Relaxed structures: Mn2FeGaN

In Mn2FeGaN, every Fe atom was replaced by Cu or Ru. Each began in the structure of Mn2FeGaN, and the atoms and the lattice relaxed within its symmetry.

Mn2FeGaN (P4/mmm), spin-polarized, relaxed in rMS-RPBEl (VASP):
{"group": "P4/mmm", "cell": {"a": 3.95, "c": 3.764}, "sites": [["Fe", "1a", 0, 0, 0], ["Ga", "1c", 0.5, 0.5, 0], ["Mn", "2e", 0, 0.5, 0.5], ["N", "1b", 0, 0, 0.5]]}

Mn2CuGaN (P4/mmm), spin-polarized, not the ground state, unstable to distortion according to a learned potential, relaxed in PBEsol (VASP):
{"group": "P4/mmm", "cell": {"a": 3.745, "c": 3.914}, "sites": [["Cu", "1a", 0, 0, 0], ["Ga", "1c", 0.5, 0.5, 0], ["Mn", "2e", 0, 0.5, 0.5], ["N", "1b", 0, 0, 0.5]]}

Mn2RuGaN (P4/mmm), spin-polarized, relaxed in rMS-RPBEl (VASP):
{"group": "P4/mmm", "cell": {"a": 3.887, "c": 4.018}, "sites": [["Ga", "1c", 0.5, 0.5, 0], ["Mn", "2e", 0, 0.5, 0.5], ["N", "1b", 0, 0, 0.5], ["Ru", "1a", 0, 0, 0]]}
